Relaxed surfaces of Hf5B8In2 (C2/m)

Miller indices refer to the conventional cell with roughly a = 5.5 Å, b = 3.2 Å, c = 21.4 Å, beta = 92.4°. A slab's termination, or an adsorbate's site, needn't be the most stable one. Unless it was free, the lattice is the bulk crystal's, which may come from another functional.

A (001) slab (8 B, 5 Hf and 2 In atoms), relaxed in r2SCAN:
15
Lattice="3.1512 0 0 1.5756 2.7418 0 0 0 33.7718" pbc="T T F"
In 1.576 2.026 7.48
Hf 3.151 1.111 10.01
B 1.576 0.196 11.676
B 1.576 2.025 11.68
Hf 3.151 1.11 13.415
B 1.576 0.195 15.152
B 1.576 2.024 15.152
Hf 3.151 1.109 16.886
B 1.576 0.195 18.62
B 1.576 2.023 18.62
Hf 3.151 1.109 20.357
B 1.576 0.194 22.092
B 1.576 2.023 22.096
Hf 3.151 1.108 23.761
In 1.576 0.193 26.292

A (310) slab (56 B, 35 Hf and 14 In atoms), relaxed in r2SCAN with the first 45 atoms held:
105
Lattice="5.4644 0 0 -0.5566 21.4788 0 0 0 25.2893" pbc="T T F"
In 4.527 9.589 10.659
B 0.892 5.422 10.832
B 4.535 5.415 10.831
Hf 2.713 7.102 10.757
Hf 2.713 3.68 10.91
B 0.891 1.948 10.988
B 4.535 1.947 10.987
Hf 2.713 0.212 11.065
B 0.335 19.955 11.143
B 3.978 19.955 11.142
Hf 2.156 18.222 11.221
B 0.334 16.488 11.299
B 3.978 16.481 11.298
Hf 2.156 14.801 11.373
In 0.343 12.314 11.471
In 1.788 9.66 12.239
Hf -0.025 7.172 12.336
B 1.796 5.486 12.411
B 3.617 5.493 12.412
Hf -0.025 3.751 12.489
Hf 5.439 0.283 12.645
B 1.796 2.018 12.567
B 3.617 2.018 12.567
B 1.24 20.025 12.722
B 3.06 20.026 12.723
Hf 4.882 18.293 12.8
B 1.239 16.551 12.878
B 3.06 16.558 12.878
Hf 4.882 14.872 12.953
In 3.069 12.384 13.051
In 4.514 9.73 13.818
Hf 2.7 7.243 13.916
B 0.879 5.563 13.991
B 4.522 5.556 13.99
B 0.879 2.089 14.147
B 4.522 2.088 14.146
Hf 2.7 3.822 14.069
Hf 2.7 0.353 14.224
B 0.322 20.097 14.302
B 3.965 20.096 14.301
Hf 2.143 18.364 14.38
Hf 2.144 14.942 14.532
B 0.322 16.629 14.458
B 3.965 16.622 14.457
In 0.33 12.455 14.63
In 4.528 9.483 7.411
Hf 2.762 6.697 7.523
Hf 2.728 3.497 7.733
B 0.893 5.271 7.716
B 4.573 5.252 7.727
Hf 2.712 0.069 7.871
B 0.85 1.807 7.911
B 4.583 1.805 7.912
In 0.313 12.194 7.916
Hf 2.141 18.128 8.043
Hf 2.109 14.935 8.101
B 0.286 19.829 8.067
B 4.019 19.825 8.068
B 0.298 16.388 8.193
B 3.983 16.361 8.181
In 1.803 9.476 8.799
Hf -0.003 6.99 9.138
Hf -0.012 3.61 9.305
B 1.82 5.306 9.255
B 3.63 5.313 9.264
B 1.812 1.856 9.401
B 3.618 1.855 9.402
In 3.036 12.23 9.449
Hf 5.445 0.143 9.47
Hf 4.88 18.154 9.617
B 1.251 19.908 9.557
B 3.056 19.908 9.555
Hf 4.877 14.76 9.732
B 1.239 16.451 9.726
B 3.052 16.457 9.716
B 1.805 5.587 15.574
B 3.617 5.593 15.563
Hf -0.02 7.284 15.558
B 1.8 2.136 15.734
B 3.606 2.136 15.733
Hf -0.024 3.89 15.672
Hf 5.433 0.422 15.819
In 1.821 9.814 15.841
B 1.239 20.189 15.887
B 3.044 20.188 15.889
B 1.226 16.731 16.025
B 3.037 16.737 16.034
Hf 4.868 18.434 15.984
Hf 4.859 15.054 16.152
In 3.054 12.568 16.49
B 0.874 5.682 17.108
B 4.559 5.656 17.096
B 0.838 2.219 17.221
B 4.571 2.215 17.222
Hf 2.715 3.916 17.246
Hf 2.747 7.108 17.188
Hf 2.701 0.496 17.418
In 4.543 9.849 17.373
B 0.274 20.239 17.377
B 4.006 20.237 17.379
B 0.284 16.791 17.562
B 3.963 16.772 17.574
Hf 2.129 18.547 17.556
Hf 2.094 15.347 17.766
In 0.329 12.561 17.879

A (021) slab (56 B, 35 Hf and 14 In atoms), relaxed in r2SCAN with the first 41 atoms held:
105
Lattice="5.4836 0 0 1.6325 21.5151 0 0 0 25.8029" pbc="T T F"
B 2.546 15.968 10.948
B 6.201 15.975 10.949
Hf 4.374 17.706 11.076
B 2.547 19.436 11.203
B 6.202 19.437 11.203
Hf 4.374 21.169 11.33
B 0.915 1.386 11.457
B 4.569 1.387 11.457
Hf 2.742 3.116 11.584
B 0.915 4.848 11.711
B 4.57 4.855 11.712
Hf 2.742 6.532 11.835
In 0.899 9.015 12.017
In 3.476 11.693 12.214
Hf 1.632 14.176 12.396
B 3.459 15.859 12.52
B 5.288 15.852 12.52
Hf 1.632 17.591 12.647
B 3.46 19.321 12.774
B 5.289 19.321 12.774
Hf 1.633 21.054 12.901
B 1.828 1.271 13.029
B 3.656 1.271 13.029
Hf 5.484 3.001 13.156
B 1.828 4.74 13.283
B 3.657 4.733 13.283
Hf 5.484 6.416 13.406
In 3.64 8.899 13.589
In 6.217 11.577 13.785
Hf 4.374 14.06 13.968
B 2.546 15.737 14.091
B 6.201 15.744 14.091
Hf 4.374 17.476 14.219
B 2.547 19.205 14.346
B 6.202 19.206 14.346
Hf 4.374 20.938 14.473
B 0.915 1.155 14.6
B 4.569 1.156 14.6
Hf 2.742 2.886 14.727
B 0.915 4.617 14.854
B 4.57 4.624 14.855
In 5.911 12.073 7.494
Hf 4.39 14.802 7.606
B 2.523 16.222 7.837
B 6.217 16.238 7.847
Hf 4.376 17.99 7.907
B 2.5 19.671 8.133
B 6.246 19.675 8.133
Hf 4.374 21.402 8.144
B 0.868 1.607 8.387
B 4.614 1.61 8.387
Hf 2.74 3.3 8.413
In 0.931 9.304 8.482
B 0.891 5.051 8.613
B 4.587 5.07 8.602
Hf 2.717 6.493 8.567
In 3.263 11.886 8.83
Hf 1.616 14.464 9.203
B 3.46 16.137 9.374
B 5.28 16.138 9.379
Hf 1.632 17.83 9.471
B 3.468 19.577 9.62
B 5.28 19.577 9.621
Hf 1.632 21.287 9.737
B 1.835 1.481 9.872
B 3.647 1.481 9.871
Hf 5.482 3.234 9.982
B 1.833 4.927 10.143
B 3.653 4.925 10.134
In 3.621 9.114 10.063
Hf 5.496 6.628 10.196
In 6.132 11.745 10.597
Hf 4.374 14.306 10.799
Hf 2.742 6.286 15.004
In 0.984 8.847 15.206
Hf 1.62 13.964 15.607
In 3.495 11.478 15.74
B 3.463 15.667 15.669
B 5.283 15.665 15.66
Hf 1.634 17.358 15.821
B 3.469 19.111 15.932
B 5.281 19.111 15.931
Hf 1.633 20.82 16.066
B 1.836 1.015 16.182
B 3.648 1.015 16.183
Hf 5.484 2.762 16.331
B 1.836 4.454 16.424
B 3.656 4.455 16.429
Hf 5.5 6.128 16.6
In 3.853 8.706 16.973
Hf 4.399 14.099 17.236
B 2.529 15.522 17.201
B 6.225 15.541 17.19
In 6.185 11.288 17.32
Hf 4.376 17.292 17.39
B 2.502 18.982 17.416
B 6.248 18.985 17.416
B 0.87 0.917 17.67
B 4.616 0.921 17.67
Hf 4.375 20.705 17.659
Hf 2.74 2.602 17.896
B 0.899 4.354 17.956
B 4.593 4.37 17.966
Hf 2.726 5.79 18.197
In 1.205 8.519 18.309

A (113) slab (40 B, 25 Hf and 10 In atoms), relaxed in r2SCAN:
75
Lattice="3.1623 0 0 0.5862 23.1725 0 0 0 27.7419" pbc="T T F"
Hf 0.637 15.546 7.669
B 2.214 13.779 7.923
B 0.654 20.994 7.974
In 3.187 5.875 8.219
B 2.235 20.829 8.44
Hf 1.64 3.081 8.513
In 0.531 8.841 8.496
B 0.631 13.369 8.598
Hf 0.65 18.82 8.818
Hf 2.2 11.523 8.9
B 0.067 1.456 9.005
B 2.225 16.895 9.035
B 1.652 1.048 9.737
B 0.644 16.576 9.879
Hf 0.658 22.256 9.956
Hf 2.22 14.674 10.18
B 2.236 20.224 10.204
B 0.63 12.713 10.357
In 1.731 4.957 10.941
B 0.655 19.906 11.049
Hf 0.078 2.308 11.21
In 2.159 7.828 11.189
B 2.213 12.377 11.193
Hf 2.231 17.93 11.319
Hf 0.625 10.466 11.402
B 1.656 0.41 11.462
B 0.645 15.974 11.61
B 0.077 0.062 12.297
B 2.227 15.651 12.452
Hf 2.242 21.255 12.517
Hf 0.641 13.682 12.682
B 0.657 19.28 12.761
B 2.216 11.721 12.897
B 2.239 18.955 13.605
In 3.247 4.008 13.715
B 0.638 11.386 13.741
Hf 1.665 1.309 13.8
Hf 2.216 9.485 13.942
Hf 0.652 16.983 13.871
In 0.634 6.785 14.027
B 0.667 22.58 14.001
B 2.228 15.011 14.137
B 2.251 22.245 14.845
B 0.648 14.686 14.981
Hf 0.664 20.284 15.06
Hf 2.225 12.711 15.225
B 2.24 18.314 15.29
B 0.641 10.731 15.445
B 0.66 17.992 16.132
Hf 0.093 0.328 16.34
B 2.225 10.383 16.28
Hf 2.236 16.036 16.423
Hf 0.641 8.486 16.532
B 2.255 21.589 16.549
In 1.722 2.966 16.553
B 0.65 14.06 16.693
In 2.15 5.837 16.801
B 0.675 21.253 17.384
B 2.232 13.742 17.537
Hf 2.248 19.292 17.562
Hf 0.647 11.71 17.785
B 0.661 17.39 17.863
B 2.229 9.746 18.005
B 0.652 9.338 18.737
B 2.242 17.071 18.707
Hf 2.267 22.443 18.842
Hf 0.655 15.146 18.923
B 0.674 20.597 19.144
In 0.187 1.952 19.246
Hf 2.241 7.712 19.229
B 2.232 13.137 19.302
In 0.694 4.919 19.523
B 0.651 12.972 19.768
B 2.253 20.187 19.819
Hf 0.668 18.42 20.073

A (113) slab (56 B, 35 Hf and 14 In atoms), relaxed in r2SCAN:
105
Lattice="3.1623 0 0 0.5862 23.1725 0 0 0 32.8018" pbc="T T F"
Hf 0.642 15.442 7.655
B 2.219 13.681 7.906
B 0.658 20.862 7.915
In 3.196 5.761 8.088
Hf 1.643 2.966 8.408
B 2.239 20.703 8.39
In 0.531 8.738 8.463
B 0.635 13.263 8.58
Hf 0.655 18.708 8.787
B 0.069 1.328 8.903
Hf 2.205 11.421 8.886
B 2.23 16.796 9.016
B 1.654 0.925 9.636
B 0.649 16.476 9.86
Hf 0.661 22.132 9.886
Hf 2.225 14.579 10.162
B 2.24 20.116 10.163
B 0.635 12.618 10.345
In 1.749 4.87 10.795
B 0.66 19.803 11.013
Hf 0.079 2.199 11.101
In 2.167 7.737 11.191
B 2.218 12.283 11.179
Hf 2.237 17.836 11.304
B 1.659 0.293 11.364
Hf 0.63 10.378 11.392
B 0.651 15.889 11.593
B 0.666 23.125 12.206
B 2.233 15.571 12.435
Hf 2.246 21.158 12.47
Hf 0.647 13.602 12.659
B 0.662 19.194 12.74
B 2.221 11.636 12.884
In 0.112 3.965 13.534
B 2.245 18.875 13.595
Hf 1.666 1.219 13.675
B 0.643 11.314 13.728
Hf 0.659 16.911 13.855
B 0.67 22.491 13.931
In 0.596 6.767 13.983
Hf 2.218 9.419 13.977
B 2.235 14.937 14.118
B 2.254 22.161 14.786
B 0.656 14.613 14.958
Hf 0.67 20.208 15.042
Hf 2.232 12.647 15.198
B 2.247 18.246 15.301
B 0.647 10.684 15.437
B 0.668 17.924 16.149
Hf 0.093 0.272 16.226
In 1.726 2.953 16.191
B 2.231 10.36 16.289
Hf 2.245 15.951 16.401
B 2.259 21.543 16.512
In 2.177 5.778 16.611
Hf 0.647 8.459 16.576
B 0.659 13.978 16.653
B 0.68 21.218 17.364
B 2.242 13.656 17.5
Hf 2.257 19.256 17.604
Hf 0.657 11.695 17.76
B 0.671 17.289 17.844
B 2.235 9.741 18.016
B 2.254 16.966 18.683
In 0.144 1.963 18.819
Hf 2.271 22.483 18.825
B 0.657 9.412 18.87
Hf 0.668 14.992 18.947
Hf 2.238 7.511 19.127
B 0.684 20.588 19.073
B 2.245 13.028 19.207
In 0.629 4.766 19.268
B 2.268 20.266 19.918
B 0.665 12.709 20.062
Hf 0.681 18.301 20.143
Hf 2.243 10.745 20.332
B 2.256 16.332 20.367
B 0.661 8.777 20.596
B 0.676 16.014 21.209
B 2.244 8.437 21.438
Hf 0.697 21.525 21.409
Hf 2.252 14.066 21.498
In 1.736 0.993 21.611
B 2.272 19.62 21.623
Hf 0.662 6.532 21.701
B 0.667 12.1 21.789
In 2.154 3.861 22.006
B 0.692 19.284 22.457
B 2.25 11.787 22.639
Hf 2.264 17.323 22.639
Hf 0.666 9.77 22.916
B 0.678 15.427 22.941
B 2.249 7.805 23.166
B 2.259 15.107 23.786
B 0.672 7.402 23.899
Hf 2.285 20.482 23.915
Hf 0.672 13.195 24.015
B 0.692 18.64 24.221
In 0.796 23.164 24.339
Hf 2.26 5.764 24.394
B 2.251 11.2 24.412
In 0.707 2.969 24.714
B 0.669 11.041 24.887
B 2.271 18.222 24.896
Hf 0.685 16.46 25.147

A (311) slab (56 B, 35 Hf and 14 In atoms), relaxed in r2SCAN with the first 40 atoms held:
105
Lattice="5.4644 0 0 2.1692 21.6072 0 0 0 26.3224" pbc="T T F"
B 1.796 5.916 11.117
B 3.617 5.923 11.118
Hf 5.439 4.191 11.322
In 3.069 12.843 11.251
B 1.796 2.469 11.526
B 3.617 2.469 11.527
Hf 5.439 0.744 11.731
B 3.965 20.625 11.935
B 5.786 20.626 11.935
Hf 2.143 18.903 12.139
In 4.514 10.252 12.21
B 3.965 17.172 12.344
B 5.786 17.179 12.344
Hf 2.7 7.778 12.49
Hf 2.144 15.502 12.542
B 0.879 6.109 12.688
B 4.522 6.102 12.687
In 5.794 13.029 12.821
Hf 2.7 4.377 12.892
B 0.879 2.655 13.097
B 4.522 2.654 13.096
Hf 2.7 0.93 13.301
B 3.048 20.812 13.506
B 6.691 20.811 13.505
Hf 4.869 19.089 13.709
In 1.775 10.438 13.781
B 3.047 17.365 13.914
B 6.691 17.358 13.914
Hf 5.426 7.964 14.06
Hf 4.869 15.688 14.112
B 1.784 6.288 14.258
B 3.605 6.295 14.258
In 3.056 13.214 14.391
Hf 5.426 4.563 14.462
B 1.783 2.84 14.666
B 3.604 2.841 14.667
Hf 5.426 1.115 14.871
B 3.953 20.997 15.075
B 5.774 20.998 15.076
Hf 2.131 19.275 15.28
In 1.713 9.523 7.307
Hf 5.472 6.903 7.694
B 1.83 5.488 8.028
B 3.612 5.498 8.019
In 2.731 12.275 7.979
Hf 5.45 3.752 8.166
B 1.845 2.088 8.47
B 3.576 2.089 8.47
Hf 5.439 0.359 8.556
In 4.504 9.783 8.699
B 4.01 20.264 8.878
B 5.741 20.263 8.877
Hf 2.136 18.557 8.972
B 3.976 16.815 9.245
B 5.768 16.824 9.247
Hf 2.719 7.325 9.294
In 5.525 12.725 9.309
Hf 2.138 15.336 9.253
B 4.543 5.675 9.549
B 0.889 5.68 9.554
Hf 2.713 3.987 9.731
B 0.879 2.251 9.954
B 4.538 2.251 9.953
Hf 2.707 0.548 10.148
B 3.045 20.452 10.354
B 6.705 20.453 10.356
In 1.811 10.116 10.46
Hf 4.876 18.704 10.542
B 3.048 17.022 10.768
B 6.705 17.01 10.771
Hf 5.451 7.585 10.89
Hf 4.881 15.347 10.913
B 3.95 17.544 15.481
B 5.77 17.552 15.481
Hf 2.708 8.128 15.696
Hf 2.106 15.902 15.704
B 0.878 6.439 15.823
B 4.529 6.435 15.833
In 4.573 10.625 15.791
Hf 2.701 4.748 16.055
B 0.867 3.004 16.245
B 4.526 3.004 16.246
In 5.73 13.38 16.19
Hf 2.695 1.301 16.457
B 3.034 21.209 16.647
B 6.692 21.209 16.646
Hf 4.862 19.469 16.875
B 3.033 17.792 17.04
B 6.68 17.787 17.044
B 1.823 6.616 17.348
Hf 5.47 8.064 17.343
Hf 4.844 16.107 17.27
B 3.599 6.637 17.357
In 1.801 10.832 17.387
Hf 5.438 4.885 17.625
B 1.833 3.195 17.724
B 3.564 3.198 17.724
In 2.954 13.625 17.753
Hf 5.428 1.492 18.045
B 3.994 21.368 18.136
B 5.731 21.37 18.134
Hf 2.125 19.715 18.425
B 3.962 17.936 18.573
B 5.743 17.919 18.578
Hf 2.141 16.554 18.864

A (31-2) slab (56 B, 35 Hf and 14 In atoms), relaxed in r2SCAN with the first 40 atoms held:
105
Lattice="5.4644 0 0 -0.5438 21.5701 0 0 0 26.1128" pbc="T T F"
Hf 4.908 17.793 10.996
B 1.265 19.519 11.172
B 3.086 19.519 11.173
Hf 4.908 21.247 11.35
B 1.809 1.405 11.527
B 3.63 1.406 11.527
Hf -0.013 3.131 11.704
B 1.809 4.858 11.881
B 3.63 4.865 11.882
In 0.355 11.75 11.951
Hf -0.013 6.538 12.054
Hf 2.169 14.225 12.219
In 1.801 9.013 12.321
B 0.347 15.904 12.392
B 3.991 15.898 12.39
Hf 2.169 17.632 12.568
B 0.347 19.358 12.746
B 3.991 19.357 12.745
Hf 2.169 21.086 12.923
B 0.891 1.244 13.1
B 4.535 1.244 13.099
Hf 2.713 2.969 13.277
B 0.892 4.704 13.455
B 4.535 4.697 13.453
In 3.081 11.589 13.524
Hf 2.713 6.376 13.627
Hf 4.895 14.064 13.791
In 4.527 8.851 13.894
B 1.252 15.736 13.963
B 3.073 15.743 13.965
Hf 4.895 17.47 14.141
B 1.252 19.196 14.318
B 3.073 19.196 14.319
Hf 4.895 20.924 14.495
B 1.796 1.082 14.672
B 3.617 1.083 14.673
Hf -0.025 2.808 14.85
B 1.796 4.535 15.026
B 3.617 4.542 15.028
In 0.343 11.427 15.097
Hf 4.942 14.99 7.484
B 1.287 16.401 7.723
B 3.075 16.392 7.717
Hf 4.907 18.172 7.839
B 1.309 19.841 8.108
B 3.045 19.843 8.108
Hf 5.453 0.004 8.169
In 0.527 12.098 8.426
B 1.858 1.711 8.464
B 3.589 1.714 8.463
Hf -0.002 3.409 8.535
B 1.839 5.136 8.781
B 3.625 5.155 8.776
Hf 0.024 6.59 8.778
In 1.747 9.322 8.947
Hf 2.183 14.63 9.075
B 0.355 16.288 9.262
B 4.005 16.285 9.256
Hf 2.179 17.967 9.397
B 0.347 19.706 9.596
B 4.006 19.707 9.596
Hf 2.177 21.41 9.763
B 0.892 1.544 9.946
B 4.551 1.544 9.945
In 3.192 11.9 10.002
Hf 2.725 3.292 10.105
B 0.9 4.985 10.314
B 4.552 4.98 10.306
Hf 2.723 6.667 10.408
In 4.509 9.18 10.442
Hf 4.904 14.41 10.623
B 1.263 16.069 10.826
B 3.089 16.074 10.827
Hf -0.029 6.188 15.243
Hf 2.16 13.918 15.43
B 0.335 15.61 15.541
B 3.989 15.6 15.539
In 1.71 8.731 15.57
Hf 2.163 17.301 15.74
B 0.332 19.047 15.901
B 3.993 19.048 15.901
Hf 2.163 20.756 16.081
B 0.877 0.888 16.247
B 4.537 0.888 16.248
Hf 2.706 2.627 16.446
B 0.878 4.316 16.596
B 4.527 4.314 16.6
Hf 2.69 5.985 16.837
In 3.063 11.329 16.995
Hf 4.892 13.963 17.1
B 1.264 15.438 17.065
B 3.051 15.442 17.064
In 4.342 8.494 17.295
Hf 4.891 17.173 17.311
B 1.296 18.883 17.381
B 3.027 18.882 17.379
B 1.839 0.749 17.735
B 3.574 0.753 17.735
Hf 4.896 20.589 17.675
Hf -0.021 2.411 18.011
B 1.81 4.154 18.125
B 3.591 4.174 18.133
Hf -0.017 5.563 18.436
In 0.315 11.132 18.401
In 1.495 8.324 18.687

A (010) slab (56 B, 35 Hf and 14 In atoms), relaxed in r2SCAN:
105
Lattice="5.4836 0 0 -1.1093 21.4573 0 0 0 24.4536" pbc="T T F"
In 3.963 9.403 7.309
In 0.411 12.054 7.309
Hf 0.028 6.607 7.383
Hf 4.346 14.851 7.383
Hf 0 0 7.467
Hf 0.028 3.42 7.484
B 1.892 5.192 7.536
B 3.681 5.168 7.545
B 0.693 16.289 7.545
B 2.483 16.265 7.536
Hf 4.346 18.038 7.484
B 1.89 1.734 7.584
B 3.624 1.729 7.585
B 0.75 19.729 7.585
B 2.485 19.723 7.584
In 1.152 9.39 8.659
In 3.222 12.067 8.659
Hf 2.81 6.861 9.008
Hf 1.565 14.596 9.008
Hf 2.742 0 9.063
B 0.92 1.716 9.074
B 4.594 1.715 9.075
Hf 2.772 3.472 9.056
B 0.956 5.173 9.072
B 4.621 5.17 9.079
B -0.247 16.288 9.079
B 3.418 16.285 9.072
Hf 1.602 17.985 9.056
B -0.219 19.742 9.075
B 3.454 19.742 9.074
In 3.792 9.468 10.539
In 0.582 11.989 10.539
B 1.873 5.24 10.649
B 3.708 5.236 10.65
Hf 0.062 6.916 10.618
Hf 4.313 14.542 10.618
B 0.666 16.222 10.65
B 2.501 16.217 10.649
Hf 0 0 10.664
B 1.838 1.733 10.659
B 3.677 1.734 10.659
Hf 0.033 3.483 10.669
Hf 4.341 17.974 10.669
B 0.698 19.723 10.659
B 2.536 19.724 10.659
Hf 2.742 0 12.227
B 0.935 1.733 12.227
B 4.58 1.734 12.227
Hf 2.774 3.499 12.227
B 0.966 5.241 12.227
B 4.619 5.248 12.227
Hf 2.806 6.928 12.227
In 1.024 9.441 12.227
In 3.351 12.016 12.227
Hf 1.568 14.53 12.227
B -0.244 16.21 12.227
B 3.408 16.216 12.227
Hf 1.6 17.958 12.227
B -0.205 19.723 12.227
B 3.439 19.725 12.227
Hf 0 0 13.79
B 1.838 1.733 13.794
B 3.677 1.734 13.794
Hf 0.033 3.483 13.785
B 1.873 5.24 13.804
B 3.708 5.236 13.804
Hf 0.062 6.916 13.836
Hf 4.313 14.542 13.836
B 0.666 16.222 13.804
B 2.501 16.217 13.804
Hf 4.341 17.974 13.785
B 0.698 19.723 13.794
B 2.536 19.724 13.794
In 3.792 9.468 13.915
In 0.582 11.989 13.915
Hf 2.742 0 15.39
B 0.92 1.716 15.38
B 4.594 1.715 15.379
Hf 2.772 3.472 15.398
B 0.956 5.173 15.382
B 4.621 5.17 15.375
Hf 2.81 6.861 15.445
Hf 1.565 14.596 15.445
B -0.247 16.288 15.375
B 3.418 16.285 15.382
Hf 1.602 17.985 15.398
B -0.219 19.742 15.379
B 3.454 19.742 15.38
In 1.152 9.39 15.794
In 3.222 12.067 15.794
B 1.89 1.734 16.869
B 3.624 1.729 16.868
B 1.892 5.192 16.918
B 3.681 5.168 16.908
B 0.693 16.289 16.908
B 2.483 16.265 16.918
B 0.75 19.729 16.868
B 2.485 19.723 16.869
Hf 0 0 16.987
Hf 0.028 3.42 16.97
Hf 4.346 18.038 16.97
Hf 0.028 6.607 17.071
In 3.963 9.403 17.145
In 0.411 12.054 17.145
Hf 4.346 14.851 17.071

A (113) slab (40 B, 25 Hf and 10 In atoms), relaxed in r2SCAN:
75
Lattice="3.1623 0 0 0.5862 23.1725 0 0 0 27.5576" pbc="T T F"
Hf 3.199 3.003 7.513
B 1.617 1.259 7.797
B 0.591 16.64 7.934
In 1.574 8.866 8.088
In 2.085 11.822 8.348
B 2.172 16.464 8.389
B 0.037 0.836 8.479
Hf 3.184 6.168 8.5
Hf 0.576 14.479 8.721
Hf 2.2 22.073 8.767
B 1.615 4.339 8.88
B 0.616 20.282 9.039
B 3.199 4.04 9.729
B 2.196 19.851 9.738
Hf 0.606 17.881 9.915
Hf 1.619 2.149 10.055
B 2.173 15.83 10.13
B 0.037 0.184 10.229
In 3.274 8.05 10.881
B 0.594 15.498 10.974
Hf 1.621 5.359 11.095
In 0.545 10.913 11.094
B 2.204 23.029 11.072
Hf 2.169 13.579 11.206
Hf 0.619 21.1 11.316
B 2.194 19.137 11.44
B 3.205 3.477 11.496
B 1.627 3.145 12.339
B 0.613 18.78 12.263
Hf 2.187 16.803 12.45
Hf 0.043 1.175 12.571
B 0.599 14.831 12.675
B 2.206 22.392 12.778
B 2.184 14.484 13.519
In 1.663 7.087 13.616
B 0.625 22.051 13.613
Hf 3.216 4.393 13.771
Hf 0.598 12.589 13.787
Hf 2.2 20.078 13.779
In 2.151 9.896 13.941
B 0.613 18.104 13.944
B 1.631 2.499 14.039
B 2.195 17.764 14.78
B 3.216 2.152 14.883
Hf 0.609 15.808 14.986
Hf 1.628 0.18 15.108
B 2.188 13.838 15.219
B 0.626 21.376 15.294
B 0.61 13.506 16.061
B 2.207 21.019 16.118
Hf 0.619 19.056 16.242
Hf 1.646 3.404 16.351
In 3.27 6.07 16.464
Hf 2.193 11.624 16.462
B 2.197 17.126 16.485
B 0.058 1.485 16.584
In 0.54 8.933 16.677
B 0.616 16.799 17.328
B 1.642 1.153 17.428
Hf 2.196 14.834 17.503
Hf 0.632 22.275 17.642
B 0.616 12.943 17.829
B 2.205 20.305 17.82
B 0.623 19.874 18.518
B 2.2 12.644 18.678
Hf 0.077 2.504 18.837
Hf 2.201 18.082 18.791
Hf 0.631 10.815 19.058
B 0.616 16.147 19.079
B 1.643 0.519 19.168
In 1.73 5.161 19.21
In 2.241 8.117 19.469
B 0.061 0.343 19.623
B 2.198 15.724 19.761
Hf 0.616 13.98 20.045

A (113) slab (56 B, 35 Hf and 14 In atoms), relaxed in r2SCAN:
105
Lattice="3.1623 0 0 0.5862 23.1725 0 0 0 32.6175" pbc="T T F"
Hf 3.204 2.847 7.393
B 1.622 1.101 7.702
In 1.596 8.768 7.945
B 0.595 16.567 7.963
In 2.081 11.744 8.346
B 0.042 0.695 8.392
Hf 3.189 6.058 8.352
B 2.176 16.388 8.426
B 1.62 4.21 8.728
Hf 2.206 21.942 8.722
Hf 0.579 14.413 8.754
B 0.621 20.161 9.037
B 3.203 3.923 9.583
B 2.202 19.747 9.747
Hf 1.624 2.034 9.946
Hf 0.611 17.79 9.947
B 0.042 0.07 10.162
B 2.176 15.755 10.168
In 3.297 7.975 10.701
Hf 1.625 5.262 10.936
B 0.598 15.433 11.014
B 2.21 22.928 11.009
In 0.53 10.845 11.088
Hf 2.172 13.514 11.253
Hf 0.625 21.008 11.298
B 3.209 3.381 11.359
B 2.2 19.054 11.46
B 1.631 3.06 12.208
B 0.619 18.711 12.295
Hf 0.048 1.102 12.478
Hf 2.192 16.74 12.496
B 0.602 14.777 12.716
B 2.212 22.316 12.73
In 1.68 7.034 13.407
Hf 3.217 4.327 13.603
B 2.187 14.435 13.567
B 0.632 21.993 13.575
In 2.126 9.851 13.835
Hf 0.599 12.533 13.799
Hf 2.208 20.021 13.799
B 1.635 2.442 13.934
B 0.62 18.048 13.988
B 0.057 2.111 14.778
B 2.203 17.717 14.828
Hf 1.634 0.146 15.031
Hf 0.615 15.755 15.039
B 2.191 13.784 15.27
B 0.635 21.351 15.262
In 3.278 6.05 16.124
B 0.613 13.449 16.118
B 2.218 21.024 16.102
Hf 1.645 3.37 16.23
Hf 0.63 19.046 16.309
Hf 2.192 11.549 16.388
B 0.062 1.47 16.499
In 0.558 8.87 16.494
B 2.205 17.068 16.515
B 1.646 1.135 17.347
B 0.626 16.741 17.355
Hf 2.203 14.774 17.587
Hf 0.645 22.337 17.579
B 0.618 12.809 17.84
B 2.22 20.375 17.79
B 0.64 20.045 18.629
B 2.202 12.478 18.684
Hf 0.075 2.386 18.818
In 1.711 5.069 18.782
Hf 2.215 18.072 18.819
Hf 0.62 10.593 19.014
B 0.629 16.099 19.043
B 1.65 0.484 19.05
In 2.156 7.886 19.211
B 0.072 0.143 19.902
B 2.211 15.776 19.887
Hf 0.627 13.818 20.14
Hf 2.231 21.352 20.121
B 0.642 19.381 20.322
B 2.206 11.86 20.409
B 2.223 19.038 21.157
B 0.628 11.539 21.259
Hf 0.636 17.084 21.32
Hf 1.665 1.406 21.365
In 0.145 4.075 21.53
B 2.213 15.164 21.609
B 0.663 22.66 21.604
Hf 2.212 9.658 21.682
In 0.54 6.944 21.917
B 2.247 22.337 22.45
B 0.633 14.85 22.456
Hf 2.213 12.886 22.671
Hf 0.649 20.303 22.67
B 2.221 18.345 22.87
B 0.633 10.996 23.034
B 0.64 17.931 23.581
Hf 0.095 0.507 23.863
B 2.217 10.709 23.889
Hf 2.217 16.15 23.896
B 0.633 14.225 24.225
B 2.248 21.704 24.192
In 1.756 3.176 24.272
Hf 0.648 8.862 24.265
In 2.241 6.152 24.673
B 0.666 21.526 24.655
B 2.215 13.818 24.915
Hf 0.633 12.073 25.224
